Relaxed surfaces of Fe3AlC (R-3m)

Miller indices refer to the conventional cell with roughly a = 5.3 Å, c = 6.8 Å. A slab's termination, or an adsorbate's site, needn't be the most stable one. Unless it was free, the lattice is the bulk crystal's, which may come from another functional.

A (10-11) slab (6 Al, 6 C and 18 Fe atoms), relaxed in r2SCAN with the first 10 atoms held:
30
Lattice="5.3037 0 0 0 5.4915 0 0 0 23.672" pbc="T T F"
Fe 0 0.092 10.883
Al 2.652 0.092 10.883
Al 0 2.838 10.883
Fe 2.652 2.838 10.883
C 0 0.185 12.789
Fe 1.326 1.558 12.789
Fe 3.978 1.558 12.789
C 2.652 2.93 12.789
Fe 1.326 4.303 12.789
Fe 3.978 4.303 12.789
Fe 2.652 2.546 7.089
Fe 0 5.292 7.089
Al 0 2.689 7.187
Al 2.652 5.435 7.187
Fe 1.324 1.359 9.014
Fe 3.98 1.359 9.014
C 2.652 2.733 8.965
Fe 1.328 4.105 9.014
Fe 3.976 4.105 9.014
C 0 5.479 8.965
Fe 0 0.263 14.714
Al 2.652 0.272 14.673
Al 0 3.018 14.673
Fe 2.652 3.009 14.714
Fe 1.346 1.76 16.472
Fe 3.958 1.76 16.472
Fe 1.306 4.506 16.472
Fe 3.998 4.506 16.472
C 0 0.415 16.722
C 2.652 3.161 16.722

A (01-12) slab (8 Al, 8 C and 24 Fe atoms), relaxed in r2SCAN:
40
Lattice="5.3037 0 0 0 7.6345 0 0 0 25.1102" pbc="T T F"
Fe 1.177 0.139 7.225
Fe 4.127 0.139 7.225
C 2.652 3.954 8.329
C 2.652 0.127 8.408
Al 0 2 8.514
Fe 2.652 2.1 8.504
Al 0 5.8 8.512
Fe 2.652 5.793 8.479
Fe 1.331 3.896 9.748
Fe 3.973 3.896 9.748
Fe 1.359 0.061 9.866
Fe 3.944 0.061 9.866
C 0 3.822 11.15
C 0 0 11.204
Fe 0 1.92 11.178
Al 2.652 1.93 11.171
Fe 0 5.718 11.2
Al 2.652 5.704 11.193
Fe 1.32 3.747 12.54
Fe 3.983 3.747 12.54
Fe 1.331 7.573 12.57
Fe 3.972 7.573 12.57
Al 0 1.756 13.938
Fe 2.652 1.765 13.931
C 2.652 3.686 13.905
Al 0 5.616 13.916
Fe 2.652 5.602 13.91
C 2.652 7.498 13.96
Fe 1.293 3.624 15.243
Fe 4.011 3.624 15.243
Fe 1.321 7.425 15.362
Fe 3.983 7.425 15.362
Fe 0 1.586 16.606
Al 2.652 1.686 16.595
Fe 0 5.527 16.63
Al 2.652 5.52 16.597
C 0 3.559 16.701
C 0 7.366 16.78
Fe 1.475 3.547 17.884
Fe 3.829 3.547 17.884

A (11-20) slab (8 Al, 8 C and 24 Fe atoms), relaxed in r2SCAN:
40
Lattice="5.4915 0 0 -0.3693 7.6256 0 0 0 24.7473" pbc="T T F"
Fe 4.289 0.004 7.276
Fe 0.833 7.62 7.277
C 2.746 0 8.31
C 2.561 3.813 8.31
Al -0.068 1.966 8.42
Al 5.191 5.659 8.419
Fe 2.629 1.972 8.45
Fe 2.494 5.653 8.451
Fe 4.094 0.023 9.738
Fe 1.18 3.831 9.652
Fe 3.943 3.795 9.652
Fe 1.029 7.604 9.739
C 0 0 11.036
Al 2.646 1.942 11.026
C -0.185 3.813 11.039
Al 2.476 5.685 11.027
Fe -0.081 1.92 11.077
Fe 5.204 5.706 11.077
Fe 4.115 0.002 12.372
Fe 1.185 3.815 12.376
Fe 3.938 3.811 12.375
Fe 1.007 7.624 12.372
C 2.746 0 13.709
Al -0.085 1.872 13.721
Fe 2.643 1.894 13.67
C 2.561 3.813 13.712
Fe 2.48 5.733 13.67
Al 5.207 5.754 13.721
Fe 1.164 3.836 15.009
Fe 3.959 3.791 15.009
Fe 4.11 0.018 15.095
Fe 1.012 7.608 15.095
Fe -0.067 1.84 16.297
Al 2.629 1.846 16.328
Al 2.493 5.779 16.328
Fe 5.19 5.785 16.297
C 0 0 16.438
C -0.185 3.813 16.438
Fe 1.359 3.817 17.471
Fe 3.763 3.808 17.47

A (0001) slab (12 Al, 12 C and 36 Fe atoms), relaxed in r2SCAN:
60
Lattice="5.3037 0 0 0 9.1862 0 0 0 27.8157" pbc="T T F"
C 0 9.174 7.194
Fe 1.294 0.761 8.199
Fe 4.01 0.761 8.199
Al 0 3.103 8.199
Fe 1.448 5.376 8.222
Fe 3.855 5.376 8.222
Al 2.652 7.679 8.23
Fe 2.652 3.18 8.302
Fe 0 7.738 8.273
C 2.652 1.574 9.304
C 0 6.088 9.283
Al 0 0.004 10.473
Fe 2.652 0.012 10.463
Fe 1.323 2.298 10.486
Fe 3.981 2.298 10.486
Fe 0 4.574 10.462
Fe 1.319 6.864 10.484
Fe 3.984 6.864 10.484
Al 2.652 4.586 10.574
C 0 3.059 11.638
C 2.652 7.659 11.606
Al 2.652 1.538 12.743
Fe 0 1.526 12.769
Fe 1.325 3.827 12.773
Fe 3.979 3.827 12.773
Al 0 6.114 12.785
Fe 2.652 6.135 12.772
Fe 1.328 8.421 12.762
Fe 3.976 8.421 12.762
C 0 0 13.908
C 2.652 4.593 13.908
Al 0 3.072 15.031
Fe 2.652 3.051 15.043
Fe 1.325 5.359 15.043
Fe 3.979 5.359 15.043
Fe 0 7.66 15.047
Fe 1.328 0.765 15.054
Fe 3.976 0.765 15.054
Al 2.652 7.648 15.073
C 2.652 1.527 16.209
C 0 6.128 16.178
Al 2.652 4.601 17.242
Fe 1.319 2.322 17.332
Fe 3.984 2.322 17.332
Fe 1.323 6.888 17.33
Fe 3.981 6.888 17.33
Al 0 9.182 17.342
Fe 0 4.612 17.354
Fe 2.652 9.175 17.353
C 0 3.098 18.533
C 2.652 7.612 18.512
Fe 0 1.449 19.542
Fe 2.652 6.006 19.513
Al 2.652 1.508 19.586
Fe 1.448 3.811 19.594
Fe 3.855 3.811 19.594
Al 0 6.083 19.616
Fe 1.294 8.425 19.616
Fe 4.01 8.425 19.616
C 0 0.012 20.622
